Relaxed surfaces of Al2MgSiP4 (Pmn21)

Miller indices refer to the conventional cell with roughly a = 7.8 Å, b = 6.6 Å, c = 6.3 Å. A slab's termination, or an adsorbate's site, needn't be the most stable one. Unless it was free, the lattice is the bulk crystal's, which may come from another functional.

A (010) slab (8 Al, 4 Mg, 16 P and 4 Si atoms), relaxed in r2SCAN+rVV10:
32
Lattice="6.3449 0 0 0 7.8531 0 0 0 25.6195" pbc="T T F"
P 3.62 0 6.904
P 4.104 3.927 7.447
Mg 5.992 0 7.483
Si 6.164 3.927 7.977
Al 3.282 1.822 8.298
Al 3.282 6.031 8.298
P 0.861 2.056 8.386
P 0.861 5.797 8.386
P 4.014 1.821 10.581
Al 0.038 1.962 10.644
Al 0.038 5.892 10.644
P 4.014 6.032 10.581
P 0.984 0 11.542
Si 3.248 0 11.629
Mg 3.246 3.927 11.723
P 0.713 3.927 11.82
P 3.886 0 13.8
Mg 0.074 0 13.896
Si 0.075 3.927 13.99
P 4.157 3.927 14.077
Al 3.21 1.965 14.976
P 0.841 2.106 15.038
P 0.841 5.748 15.038
Al 3.21 5.888 14.976
P 4.034 1.87 17.233
P 4.034 5.983 17.233
Al 0.11 2.105 17.322
Al 0.11 5.749 17.322
Si 2.992 0 17.643
Mg 2.819 3.927 18.137
P 0.931 0 18.173
P 0.447 3.927 18.716

A (010) slab (8 Al, 4 Mg, 16 P and 4 Si atoms), relaxed in r2SCAN+rVV10:
32
Lattice="6.3449 0 0 0 7.8531 0 0 0 25.3746" pbc="T T F"
P 3.897 1.827 7.001
P 3.897 6.026 7.001
Al 6.039 1.908 7.679
Al 6.039 5.945 7.679
P 0.978 0 8.012
Si 3.289 0 8.112
Mg 3.289 3.927 8.254
P 0.717 3.927 8.391
P 3.871 0 10.327
Mg 0.074 0 10.452
Si 0.047 3.927 10.575
P 4.141 3.927 10.67
Al 3.238 1.934 11.557
P 0.859 2.108 11.587
P 0.859 5.745 11.587
Al 3.238 5.919 11.557
P 4.032 1.818 13.788
Al 0.066 1.993 13.818
Al 0.066 5.86 13.818
P 4.032 6.035 13.788
P 0.969 0 14.705
Si 3.219 0 14.8
Mg 3.246 3.927 14.923
P 0.699 3.927 15.047
P 3.889 0 16.984
Mg 0.116 0 17.121
Si 0.117 3.927 17.263
P 4.15 3.927 17.362
Al 2.867 2.018 17.696
Al 2.867 5.835 17.696
P 0.724 2.1 18.374
P 0.724 5.753 18.374

A (110) slab (12 Al, 6 Mg, 24 P and 6 Si atoms), relaxed in r2SCAN+rVV10:
48
Lattice="6.3449 0 0 0 10.2762 0 0 0 28.5963" pbc="T T F"
P 0.553 2.444 7.072
Mg 2.978 2.087 7.488
P 3.962 10.093 7.498
Al 6.105 0.476 7.977
P 0.751 5.858 8.293
Si 0.089 3.765 8.803
P 4.135 3.793 8.947
Al 2.956 5.78 8.912
P 0.947 9.416 9.474
Si 3.214 9.557 9.505
Al 0.039 7.297 10.026
P 4.006 7.5 10.011
P 0.832 3.05 10.815
Al 3.209 2.883 10.953
P 3.872 0.614 11.231
Mg 0.078 0.673 11.331
P 0.697 6.646 12.251
Mg 3.236 6.624 12.278
Al 0.05 4.378 12.594
P 4.017 4.253 12.707
Al 3.219 10.212 13.418
P 0.849 10.084 13.564
Si 0.053 8.024 13.922
P 4.148 8.134 14.052
P 0.975 3.417 14.544
Si 3.225 3.526 14.675
P 4.022 1.467 15.032
Al 0.047 1.338 15.178
P 0.845 7.297 15.889
Al 3.222 7.172 16.002
Mg 0.063 4.926 16.318
P 3.869 4.904 16.345
Mg 3.251 0.601 17.266
P 0.7 0.66 17.365
Al 0.036 8.667 17.644
P 4.005 8.501 17.781
P 0.833 4.05 18.585
Al 3.212 4.254 18.57
Si 0.042 1.993 19.091
P 4.119 2.134 19.122
P 0.962 7.757 19.65
Al 6.128 5.77 19.684
Si 3.262 7.785 19.793
P 3.924 5.693 20.303
Al 2.933 0.798 20.62
P 0.789 1.457 21.098
Mg 6.151 9.464 21.108
P 3.726 9.106 21.524

A (100) slab (8 Al, 4 Mg, 16 P and 4 Si atoms), relaxed in r2SCAN+rVV10 with the first 16 atoms held:
32
Lattice="6.3449 0 0 0 6.6279 0 0 0 28.208" pbc="T T F"
P 3.832 0.978 11.087
Mg 0.022 1.056 11.087
P 0.92 5.326 11.087
Si 3.174 5.449 11.087
P 3.97 4.415 12.905
Al 3.17 2.195 13.029
Al 6.342 4.433 13.071
P 0.797 2.213 13.195
Si 0.001 1.179 15.013
P 4.092 1.302 15.013
P 0.659 5.65 15.013
Mg 3.194 5.572 15.013
P 0.797 2.213 16.831
Al 3.17 2.195 16.997
Al 6.342 4.433 16.955
P 3.97 4.415 17.121
P 0.522 5.54 7.026
P 4.087 1.384 7.07
Mg 2.985 5.809 7.406
Si 6.078 0.821 7.652
P 0.829 2.237 8.926
Al 3.223 2.166 9.107
Al 6.332 4.459 9.063
P 3.954 4.41 9.263
P 3.835 0.979 18.949
P 0.92 5.361 18.928
Si 3.195 5.422 18.98
Mg 0.05 1.092 19.058
Al 2.804 2.466 20.476
Al 6.2 3.972 20.474
P 3.947 4.476 20.871
P 0.733 2.069 21.3

A (210) slab (16 Al, 8 Mg, 32 P and 8 Si atoms), relaxed in r2SCAN+rVV10:
64
Lattice="6.3449 0 0 0 15.4075 0 0 0 25.8263" pbc="T T F"
P 0.739 12.736 6.85
P 0.872 8.574 7.096
P 0.532 1.15 7.174
P 0.727 4.792 7.245
Mg 2.956 1.02 7.579
Si 2.84 8.68 7.832
Al 2.75 12.561 7.773
Al 2.92 4.895 7.862
P 4.05 6.885 8.236
Mg 0.112 10.731 8.217
Al 0.13 14.495 8.273
Si 0.099 2.945 8.394
Al 0.127 6.765 8.403
P 3.879 10.55 8.37
P 4.139 3.044 8.514
P 4.047 14.369 8.533
P 0.843 2.992 10.529
P 0.96 14.294 10.531
Si 3.208 14.391 10.63
Al 3.208 2.844 10.703
Mg 3.269 6.785 10.737
P 0.721 6.85 10.721
P 0.83 10.547 10.721
Al 3.208 10.622 10.701
P 3.891 0.825 11.74
Mg 0.084 0.906 11.73
P 4.026 12.59 11.686
Al 0.066 4.819 11.779
Si 0.074 8.734 11.794
Al 0.062 12.519 11.791
P 4.036 4.698 11.929
P 4.16 8.82 11.882
P 0.988 4.586 13.944
P 0.863 8.709 13.897
Al 3.234 0.887 14.036
Si 3.246 4.672 14.033
Al 3.239 8.587 14.047
P 0.854 0.816 14.141
Mg 3.256 12.501 14.096
P 0.719 12.581 14.087
Al 0.035 2.784 15.126
P 4.003 2.859 15.105
Mg 0.097 6.621 15.089
P 3.893 6.556 15.105
Al 0.036 10.562 15.124
Si 0.036 14.423 15.196
P 4.016 10.414 15.297
P 4.132 14.52 15.295
P 0.966 10.362 17.312
P 0.874 14.444 17.293
Al 3.299 6.641 17.424
Si 3.272 10.462 17.432
P 0.707 2.856 17.457
Mg 3.285 2.675 17.609
P 0.878 6.521 17.59
Al 3.303 14.319 17.553
Si 6.013 4.726 17.994
Al 6.092 8.511 17.964
Al 5.923 0.845 18.054
Mg 6.129 12.386 18.248
P 3.9 8.615 18.582
P 4.044 4.832 18.731
P 3.705 12.256 18.653
P 3.912 0.67 18.976

A (230) slab (24 Al, 12 Mg, 48 P and 12 Si atoms), relaxed in r2SCAN+rVV10:
96
Lattice="6.3449 0 0 0 27.0326 0 0 0 25.9176" pbc="T T F"
P 0.799 2.887 7.14
P 3.963 7.22 7.075
P 0.557 9.891 7.143
P 4.162 0.648 7.319
Mg 2.979 9.462 7.49
Al 3.034 2.617 7.744
Al 6.098 7.803 7.674
Si 6.235 1.044 7.841
P 3.679 24.076 8.791
P 0.952 6.208 8.895
Si 3.22 6.333 8.953
P 0.757 13.02 8.995
P 3.979 17.366 9.039
Al 0.04 4.054 9.108
P 4.012 4.204 9.075
Si 0.095 10.871 9.095
P 0.605 20.003 9.1
Al 3.325 26.318 9.14
P 0.893 26.589 9.058
P 4.14 10.879 9.219
Mg 6.069 24.295 9.287
Mg 3.049 19.63 9.452
Al 2.963 12.837 9.588
Al 6.137 17.9 9.588
P 0.969 16.281 10.787
P 3.877 7.321 10.886
P 0.839 9.784 10.93
Si 3.233 16.447 10.904
Al 3.235 23.224 10.91
Mg 0.081 7.368 11.023
Al 3.217 9.616 11.03
Al 0.055 14.094 10.986
P 4.022 14.324 10.981
P 4.022 0.495 11.093
Al 0.05 0.621 11.067
P 0.711 2.922 11.115
Mg 3.254 2.903 11.146
Si 0.058 20.897 11.061
P 0.852 23.006 11.124
P 4.139 21.035 11.229
P 0.997 26.358 12.784
Al 3.217 6.269 12.922
Al 0.054 10.735 12.943
Mg 0.084 17.412 12.883
P 3.872 17.417 12.868
P 0.841 19.848 12.907
P 4.022 24.36 12.878
Si 3.256 26.451 12.907
Si 0.084 4.004 13.01
P 0.849 6.095 13.039
P 4.013 10.606 13.011
P 0.699 13.038 13.05
Mg 3.256 13.042 13.034
Al 3.227 19.72 12.975
Al 0.045 24.186 12.995
P 4.17 4.097 13.134
P 0.966 9.419 14.688
Mg 0.081 0.519 14.772
P 3.883 0.5 14.803
P 0.849 2.927 14.824
P 4.024 7.449 14.794
Al 3.223 2.801 14.851
Si 3.23 9.557 14.856
P 0.85 16.13 14.937
Al 3.228 16.36 14.932
Al 0.045 20.839 14.888
Mg 3.254 23.086 14.895
Al 0.062 7.231 15.008
Si 0.061 14.008 15.013
P 4.011 20.67 14.988
P 0.705 23.134 15.031
P 4.141 14.173 15.131
Al 2.964 12.555 16.33
Al 6.135 17.618 16.33
Mg 6.222 10.825 16.465
Mg 2.897 6.159 16.631
P 0.968 19.575 16.699
Al 0.153 4.137 16.778
P 3.777 10.451 16.818
Si 3.268 19.584 16.822
P 0.84 26.251 16.843
Al 3.212 26.4 16.81
P 4.065 3.866 16.859
P 0.806 13.089 16.879
P 3.929 17.435 16.923
Si 0.047 24.121 16.965
P 4.124 24.246 17.022
P 0.507 6.379 17.127
Si 3.062 2.379 18.077
Al 6.207 0.805 18.174
Al 2.926 22.652 18.244
Mg 6.152 20.992 18.427
P 0.989 2.774 18.599
P 3.971 0.535 18.778
P 3.729 20.563 18.775
P 0.79 23.235 18.842

A (120) slab (16 Al, 8 Mg, 32 P and 8 Si atoms), relaxed in r2SCAN+rVV10:
64
Lattice="6.3449 0 0 0 17.0474 0 0 0 25.8879" pbc="T T F"
P 4.161 1.417 7.223
P 0.798 3.659 7.293
P 3.961 7.981 7.734
Si 6.234 1.75 7.786
Al 3.034 3.328 7.867
P 0.585 10.608 8.096
P 3.667 14.715 8.263
Al 6.106 8.477 8.371
Mg 3.03 10.194 8.408
P 0.888 0.133 8.828
Mg 6.055 14.884 8.783
Al 3.319 16.902 8.873
Al 0.04 4.591 9.384
P 4.012 4.748 9.371
P 0.953 6.756 9.418
Si 3.221 6.881 9.497
Si 0.042 11.293 10.147
P 4.122 11.404 10.318
Al 3.223 13.62 10.267
P 0.838 13.378 10.446
Al 0.045 0.949 10.947
P 4.016 0.819 10.957
P 0.706 3.231 11.248
Mg 3.251 3.21 11.273
P 3.867 7.642 11.534
Mg 0.069 7.647 11.665
Al 3.211 9.919 11.924
P 0.832 10.051 11.859
P 4.014 14.507 12.359
Al 0.039 14.315 12.459
P 0.99 16.501 12.499
Si 3.249 16.581 12.631
Si 0.077 4.084 13.257
P 4.163 4.164 13.389
Al 3.211 6.35 13.429
P 0.841 6.158 13.529
P 4.004 10.614 14.029
Al 0.038 10.746 13.964
Mg 3.242 13.018 14.222
P 0.695 13.023 14.354
Mg 0.079 0.408 14.615
P 3.878 0.387 14.64
Al 3.217 2.668 14.941
P 0.844 2.798 14.931
P 4.01 7.287 15.441
Al 0.051 7.045 15.621
P 0.95 9.261 15.57
Si 3.215 9.372 15.741
Si 0.049 13.784 16.39
P 4.125 13.909 16.469
P 0.84 15.917 16.517
Al 3.212 16.074 16.504
Al 0.147 3.763 17.015
P 4.06 3.485 17.06
Mg 2.883 5.781 17.105
Mg 6.202 10.471 17.48
Al 2.934 12.188 17.517
P 0.495 5.95 17.625
P 3.757 10.057 17.792
Al 6.206 0.29 18.021
Si 3.061 1.868 18.102
P 0.788 12.684 18.154
P 3.971 17.006 18.595
P 0.989 2.2 18.665
